Relaxed surfaces of Th5Pd13Co2 (C2/m)

Miller indices refer to the conventional cell with roughly a = 10.0 Å, b = 5.8 Å, c = 12.6 Å, beta = 105.5°. A slab's termination, or an adsorbate's site, needn't be the most stable one. Unless it was free, the lattice is the bulk crystal's, which may come from another functional.

A (001) slab (2 Co, 13 Pd and 5 Th atoms), relaxed in r2SCAN:
20
Lattice="5.8304 0 0 2.9152 5.1254 0 0 0 25.3724" pbc="T T F"
Pd 5.83 1.595 7.885
Th 2.915 1.668 7.991
Pd 4.359 4.162 7.953
Pd 7.302 4.162 7.953
Th 5.83 3.268 10.24
Pd 1.382 0.652 10.302
Pd 4.448 0.652 10.302
Co 2.915 3.312 10.273
Th 2.915 1.606 12.686
Pd 5.83 1.606 12.686
Pd 4.373 4.169 12.686
Pd 7.288 4.169 12.686
Pd 4.448 2.561 15.071
Pd 7.213 2.561 15.071
Co 5.83 5.026 15.1
Th 2.915 5.071 15.133
Th 2.915 1.545 17.382
Pd 4.387 4.177 17.42
Pd 7.274 4.177 17.42
Pd 5.83 1.618 17.488

A (100) slab (6 Co, 39 Pd and 15 Th atoms), relaxed in r2SCAN with the first 20 atoms held:
60
Lattice="5.8304 0 0 0 12.5078 0 0 0 29.5217" pbc="T T F"
Pd 1.458 3.605 12.728
Pd 4.373 3.605 12.728
Pd 1.357 6.35 13.582
Pd 4.473 6.35 13.582
Pd 0 9.007 13.821
Th 2.915 8.805 13.971
Pd 1.463 11.487 14.049
Pd 4.367 11.487 14.049
Co 2.915 1.515 14.181
Th 0 1.533 14.267
Pd 0 4.326 15.188
Th 2.915 4.326 15.188
Th 0 7.119 16.108
Co 2.915 7.137 16.194
Pd 1.463 9.673 16.326
Pd 4.367 9.673 16.326
Th 2.915 12.355 16.404
Pd 0 12.153 16.554
Pd 1.357 2.302 16.793
Pd 4.473 2.302 16.793
Pd 1.433 2.089 8.033
Pd 4.397 2.089 8.033
Pd 1.499 4.932 8.785
Pd 4.332 4.932 8.785
Th 0 7.37 8.994
Pd 2.915 7.618 9.01
Th 2.915 0.04 9.234
Pd 1.44 10.054 9.17
Pd 4.391 10.054 9.17
Co 0 0.034 9.321
Th 0 2.886 10.309
Pd 2.915 2.862 10.306
Th 2.915 5.692 11.168
Co 0 5.766 11.243
Pd 1.43 8.226 11.41
Pd 4.4 8.226 11.41
Th 0 10.918 11.454
Pd 2.915 10.719 11.637
Pd 1.569 0.845 11.873
Pd 4.261 0.845 11.873
Pd 1.441 5.058 17.669
Pd 4.389 5.058 17.669
Pd 1.564 7.775 18.528
Pd 4.266 7.775 18.528
Pd 2.915 10.425 18.726
Th 0 10.277 18.861
Pd 1.43 0.437 18.957
Pd 4.4 0.437 18.957
Co 0 2.956 19.11
Th 2.915 2.973 19.17
Pd 2.915 5.827 20.14
Th 0 5.812 20.208
Co 0 8.669 20.723
Th 2.915 8.558 21.056
Pd 1.459 11.026 21.197
Pd 4.371 11.026 21.197
Pd 2.915 0.98 21.336
Th 0 1.214 21.362
Pd 1.489 3.672 21.523
Pd 4.341 3.672 21.523

A (11-1) slab (6 Co, 39 Pd and 15 Th atoms), relaxed in r2SCAN with the first 20 atoms held:
60
Lattice="5.8965 0 0 -0.0448 12.4555 0 0 0 29.3115" pbc="T T F"
Pd 1.573 2.031 12.694
Pd 4.521 2.031 12.694
Pd 1.746 4.782 13.653
Co 4.501 4.803 13.654
Pd 3.053 7.338 13.829
Th 0.051 7.168 13.852
Pd 1.532 9.789 13.999
Pd 4.509 9.854 13.991
Pd 0.013 12.366 14.007
Th 2.979 12.374 14.136
Th 0.131 2.708 15.136
Pd 3.08 2.708 15.136
Th 3.136 5.498 16.135
Pd 0.205 5.506 16.264
Pd 1.606 8.018 16.28
Pd 4.582 8.084 16.272
Pd 3.062 10.534 16.442
Th 0.167 10.705 16.42
Co 1.659 0.614 16.618
Pd 4.413 0.635 16.618
Pd 4.545 0.679 7.928
Pd 1.545 0.919 8.018
Pd 4.747 3.353 8.795
Pd 2.911 10.878 8.758
Th 2.872 5.585 8.852
Co 1.624 3.581 9.053
Pd -0.005 5.966 9.075
Pd 4.394 8.364 9.121
Pd 1.472 8.44 9.15
Th 5.848 11.017 9.196
Th 3.091 1.187 10.268
Pd 0.105 1.332 10.322
Th 0.08 4.173 11.288
Pd 3.068 4.136 11.387
Pd 1.58 6.719 11.384
Pd 4.439 6.661 11.403
Th 3.04 9.371 11.388
Pd 0.034 9.187 11.536
Pd 1.328 11.703 11.756
Co 4.56 11.733 11.786
Pd 1.644 3.424 17.606
Pd 4.55 3.412 17.605
Pd 4.723 6.11 18.582
Co 1.556 6.058 18.715
Pd 0.184 8.659 18.699
Th 3.084 8.609 18.75
Th 0.172 1.262 18.948
Pd 3.078 1.276 18.862
Pd 1.662 11.233 18.852
Pd 4.546 11.173 18.868
Th 3.083 4.028 20.149
Pd 0.135 4.078 20.064
Th 0.302 6.852 20.962
Pd 3.183 6.941 20.975
Pd 4.641 9.379 21.084
Pd 1.708 9.47 21.099
Co 4.516 1.786 21.157
Pd 0.195 11.867 21.184
Pd 1.442 1.979 21.436
Th 3.235 12.159 21.37

A (110) slab (6 Co, 39 Pd and 15 Th atoms), relaxed in r2SCAN with the first 20 atoms held:
60
Lattice="5.8965 0 0 2.8377 12.128 0 0 0 29.5242" pbc="T T F"
Pd 2.93 6.637 12.826
Th 5.932 6.802 12.874
Co 1.487 1.787 12.981
Pd 4.629 1.768 12.972
Pd 2.903 11.401 13.494
Th 5.852 11.401 13.494
Pd 4.237 8.906 14.016
Co 7.379 8.887 14.007
Th 2.933 3.872 14.114
Pd 5.935 4.037 14.162
Pd 4.415 6.211 15.305
Pd 1.495 6.275 15.324
Th 6.018 1.424 15.532
Pd 3.088 1.379 15.653
Pd 4.41 11.037 16.002
Pd 7.359 11.037 16.002
Pd 2.895 8.568 16.35
Th 5.861 8.523 16.471
Pd 1.568 3.736 16.699
Pd 4.488 3.672 16.68
Th 3.021 7.84 7.941
Pd 1.677 2.481 8.021
Pd 5.766 7.701 8.174
Co 4.511 2.537 8.336
Th 0.057 0.069 8.428
Pd 2.935 -0.001 8.569
Th 5.765 4.564 8.892
Pd 7.205 9.811 8.992
Pd 2.904 4.836 9.083
Co 4.225 9.709 9.108
Pd 7.32 6.886 10.249
Pd 4.328 6.946 10.344
Pd 5.962 2.127 10.643
Th 2.977 2.174 10.569
Pd 4.306 11.777 11.003
Pd 7.316 11.802 10.989
Pd 5.758 9.292 11.311
Th 2.798 9.253 11.481
Pd 1.453 4.421 11.633
Pd 4.475 4.471 11.659
Pd 5.946 5.917 17.845
Co 4.454 1.049 17.915
Th 3.047 6.036 17.935
Pd 1.798 1.047 17.97
Pd 5.915 10.71 18.504
Th 2.952 10.807 18.601
Pd 7.355 8.229 18.94
Co 4.447 8.183 19.004
Th 5.966 3.051 19.193
Pd 3.059 3.303 19.151
Pd 1.556 5.537 20.38
Pd 4.503 5.521 20.362
Th 3.173 0.709 20.606
Pd 4.485 10.252 20.947
Pd 7.412 10.249 21.026
Pd 0.18 0.561 21.059
Pd 5.9 7.808 21.12
Th 3.089 7.778 21.331
Pd 1.637 2.955 21.529
Pd 4.538 2.978 21.574
